Relaxed structures from a DFT study of these cases:
- P in place of one Pt atom in the top plane of the Pt(111) surface
- P in place of one Pt atom 2.3 Å below the Pt(111) surface
- P in place of one Pt atom 4.6 Å below the Pt(111) surface

They can include metastable forms, forms that only their symmetry keeps from distorting, and reference structures, such as a clean host or a free molecule. Many lattices were held, and may come from another functional. Learned potentials proposed many of the starting structures, and made any amorphous part.

A slab (1 P and 41 Pt atoms), relaxed in rev-vdW-DF2 with the first 14 atoms held:
42
Lattice="7.3901 0 0 -3.695 6.4 0 0 0 24.9" pbc="T T F"
Pt 4.223 0.61 5.5
Pt -0.528 1.524 5.5
Pt 2.111 2.438 5.5
Pt 4.751 3.352 5.5
Pt 0 4.267 5.5
Pt 2.639 5.181 5.5
Pt -2.112 6.095 5.5
Pt 5.807 0.305 7.781
Pt 1.056 1.219 7.781
Pt 3.695 2.133 7.781
Pt -1.056 3.048 7.781
Pt 1.584 3.962 7.781
Pt 4.223 4.876 7.781
Pt -0.528 5.79 7.781
Pt 2.642 0.902 10.04
Pt 0.525 2.736 10.046
Pt 5.279 1.818 10.067
Pt 3.168 3.654 10.052
Pt -1.586 4.561 10.058
Pt 1.055 5.476 10.064
Pt 3.683 6.395 10.059
Pt 4.23 0.592 12.349
Pt 2.115 2.424 12.296
Pt 4.752 3.341 12.328
Pt 0.001 4.251 12.331
Pt -2.103 6.088 12.308
Pt -0.538 1.497 12.356
Pt 2.637 5.178 12.352
Pt 1.085 1.222 14.581
Pt 3.729 2.165 14.593
Pt -1.031 3.043 14.602
Pt 1.587 3.954 14.598
Pt 4.262 4.889 14.595
Pt -0.499 5.806 14.632
Pt 5.798 0.242 14.754
Pt 2.753 1.098 16.863
Pt 0.564 2.816 16.876
Pt 3.134 3.827 16.93
Pt -1.465 4.617 16.858
Pt 0.294 0.069 17.014
Pt 5.353 1.913 16.956
P 1.772 5.894 16.969

A slab (1 P and 41 Pt atoms), relaxed in rev-vdW-DF2 with the first 14 atoms held:
42
Lattice="7.3901 0 0 -3.695 6.4 0 0 0 24.9" pbc="T T F"
Pt 4.223 0.61 5.5
Pt -0.528 1.524 5.5
Pt 2.111 2.438 5.5
Pt 4.751 3.352 5.5
Pt 0 4.267 5.5
Pt 2.639 5.181 5.5
Pt -2.112 6.095 5.5
Pt 5.807 0.305 7.781
Pt 1.056 1.219 7.781
Pt 3.695 2.133 7.781
Pt -1.056 3.048 7.781
Pt 1.584 3.962 7.781
Pt 4.223 4.876 7.781
Pt -0.528 5.79 7.781
Pt 7.374 0.002 10.049
Pt 2.635 0.914 10.042
Pt 5.273 1.831 10.061
Pt 0.525 2.75 10.051
Pt 3.161 3.662 10.061
Pt -1.59 4.57 10.056
Pt 1.048 5.486 10.065
Pt 4.206 0.609 12.335
Pt -0.546 1.513 12.329
Pt 2.094 2.453 12.327
Pt 4.738 3.35 12.329
Pt -0.01 4.263 12.346
Pt -2.123 6.102 12.297
Pt 2.617 5.182 12.352
Pt 1.057 1.208 14.577
Pt 3.685 2.126 14.6
Pt -1.061 3.022 14.598
Pt 4.24 4.859 14.585
Pt -0.546 5.78 14.618
Pt 5.792 0.277 14.663
Pt 1.557 3.978 14.698
P 1.683 5.463 16.721
Pt 2.694 0.907 16.865
Pt 5.324 1.769 16.916
Pt 0.516 2.673 16.907
Pt -1.527 4.514 16.873
Pt 3.194 3.596 16.953
Pt -3.553 6.337 16.965

A slab (1 P and 41 Pt atoms), relaxed in rev-vdW-DF2 with the first 14 atoms held:
42
Lattice="7.3901 0 0 -3.695 6.4 0 0 0 24.9" pbc="T T F"
Pt 4.223 0.61 5.5
Pt -0.528 1.524 5.5
Pt 2.111 2.438 5.5
Pt 4.751 3.352 5.5
Pt 0 4.267 5.5
Pt 2.639 5.181 5.5
Pt -2.112 6.095 5.5
Pt 5.807 0.305 7.781
Pt 1.056 1.219 7.781
Pt 3.695 2.133 7.781
Pt -1.056 3.048 7.781
Pt 1.584 3.962 7.781
Pt 4.223 4.876 7.781
Pt -0.528 5.79 7.781
Pt 5.284 1.821 10.047
Pt 1.054 5.486 10.038
Pt 0.012 0.002 10.068
Pt 2.648 0.923 10.054
Pt 0.535 2.751 10.053
Pt 3.173 3.664 10.077
Pt -1.593 4.575 10.064
Pt 4.223 0.632 12.326
Pt -0.506 1.54 12.305
Pt 2.124 2.447 12.344
Pt 0.036 4.289 12.312
Pt 4.755 3.394 12.36
Pt 2.684 5.198 12.355
Pt -2.119 6.068 12.372
Pt 5.816 0.351 14.548
Pt -1.029 3.029 14.53
Pt 1.083 1.174 14.582
Pt 3.719 2.237 14.628
Pt 1.646 4.071 14.625
Pt -0.553 5.775 14.565
P 3.565 4.148 15.945
Pt -1.677 4.464 16.745
Pt 3.613 6.301 16.773
Pt 2.573 0.793 16.885
Pt 5.19 1.714 16.906
Pt 0.405 2.653 16.857
Pt 0.949 5.408 16.933
Pt 2.821 3.301 17.797

A slab (1 P and 41 Pt atoms), relaxed in rev-vdW-DF2 with the first 14 atoms held:
42
Lattice="7.3901 0 0 -3.695 6.4 0 0 0 24.9" pbc="T T F"
Pt 4.223 0.61 5.5
Pt -0.528 1.524 5.5
Pt 2.111 2.438 5.5
Pt 4.751 3.352 5.5
Pt 0 4.267 5.5
Pt 2.639 5.181 5.5
Pt -2.112 6.095 5.5
Pt 5.807 0.305 7.781
Pt 1.056 1.219 7.781
Pt 3.695 2.133 7.781
Pt -1.056 3.048 7.781
Pt 1.584 3.962 7.781
Pt 4.223 4.876 7.781
Pt -0.528 5.79 7.781
Pt 2.632 0.906 10.033
Pt 0.525 2.754 10.039
Pt 1.041 5.492 10.046
Pt 7.383 0.001 10.073
Pt 5.266 1.826 10.056
Pt 3.163 3.659 10.079
Pt -1.61 4.565 10.074
Pt 4.209 0.614 12.329
Pt -0.532 1.554 12.306
Pt 2.104 2.401 12.305
Pt -0.003 4.271 12.31
Pt 4.723 3.392 12.401
Pt 2.659 5.186 12.352
Pt -2.146 6.063 12.373
Pt 1.631 3.946 14.547
Pt 5.901 0.343 14.565
Pt 1.148 1.132 14.619
Pt 3.733 2.163 14.607
Pt -1.046 3.063 14.601
Pt -0.505 5.731 14.582
P 2.622 5.183 16.136
Pt 3.013 0.825 16.894
Pt 5.699 1.73 16.941
Pt 0.892 2.715 16.901
Pt -1.219 4.479 16.951
Pt 0.493 0.011 17.137
Pt 3.648 3.452 17.093
Pt 1.155 5.478 17.702

A slab (1 P and 41 Pt atoms), relaxed in rev-vdW-DF2 with the first 14 atoms held:
42
Lattice="7.3901 0 0 -3.695 6.4 0 0 0 24.9" pbc="T T F"
Pt 4.223 0.61 5.5
Pt -0.528 1.524 5.5
Pt 2.111 2.438 5.5
Pt 4.751 3.352 5.5
Pt 0 4.267 5.5
Pt 2.639 5.181 5.5
Pt -2.112 6.095 5.5
Pt 5.807 0.305 7.781
Pt 1.056 1.219 7.781
Pt 3.695 2.133 7.781
Pt -1.056 3.048 7.781
Pt 1.584 3.962 7.781
Pt 4.223 4.876 7.781
Pt -0.528 5.79 7.781
Pt 0.537 2.749 10.05
Pt -3.679 6.399 10.044
Pt 2.649 0.915 10.053
Pt 5.281 1.852 10.066
Pt 3.203 3.659 10.058
Pt -1.589 4.549 10.079
Pt 1.06 5.489 10.069
Pt 4.212 0.646 12.33
Pt -0.536 1.482 12.283
Pt 2.125 2.477 12.319
Pt -0.022 4.23 12.307
Pt 2.667 5.175 12.296
Pt -2.086 6.048 12.305
P 4.477 3.08 12.879
Pt -1.122 2.946 14.521
Pt 5.76 0.211 14.595
Pt 0.98 1.125 14.584
Pt 1.507 3.896 14.605
Pt 4.163 4.783 14.55
Pt -0.588 5.696 14.596
Pt 3.565 1.987 14.72
Pt 5.208 1.703 16.917
Pt 0.435 2.612 16.893
Pt 3.067 3.549 16.934
Pt -1.678 4.434 16.872
Pt 0.961 5.367 16.915
Pt 3.609 6.266 16.909
Pt 2.535 0.769 16.977

A slab (1 P and 41 Pt atoms), relaxed in rev-vdW-DF2 with the first 14 atoms held:
42
Lattice="7.3901 0 0 -3.695 6.4 0 0 0 24.9" pbc="T T F"
Pt 4.223 0.61 5.5
Pt -0.528 1.524 5.5
Pt 2.111 2.438 5.5
Pt 4.751 3.352 5.5
Pt 0 4.267 5.5
Pt 2.639 5.181 5.5
Pt -2.112 6.095 5.5
Pt 5.807 0.305 7.781
Pt 1.056 1.219 7.781
Pt 3.695 2.133 7.781
Pt -1.056 3.048 7.781
Pt 1.584 3.962 7.781
Pt 4.223 4.876 7.781
Pt -0.528 5.79 7.781
Pt 2.617 0.892 10.038
Pt 7.38 0.001 10.063
Pt 5.267 1.847 10.08
Pt 0.506 2.744 10.052
Pt 3.19 3.65 10.073
Pt -1.59 4.57 10.072
Pt 1.059 5.464 10.067
P 4.345 2.997 12.195
Pt 4.199 0.582 12.306
Pt -0.571 1.507 12.332
Pt 2.036 2.444 12.31
Pt -0.045 4.239 12.327
Pt 2.698 5.162 12.345
Pt -2.1 6.05 12.325
Pt 3.741 2.194 14.511
Pt 5.833 0.312 14.596
Pt 1.065 1.233 14.593
Pt -1.032 3.069 14.565
Pt 1.59 3.985 14.597
Pt 4.263 4.898 14.583
Pt -0.507 5.817 14.585
Pt 0.039 0.066 16.922
Pt 2.685 0.956 16.872
Pt 5.322 1.877 16.857
Pt 0.595 2.782 16.916
Pt 3.215 3.699 16.863
Pt -1.54 4.613 16.868
Pt 1.101 5.533 16.897
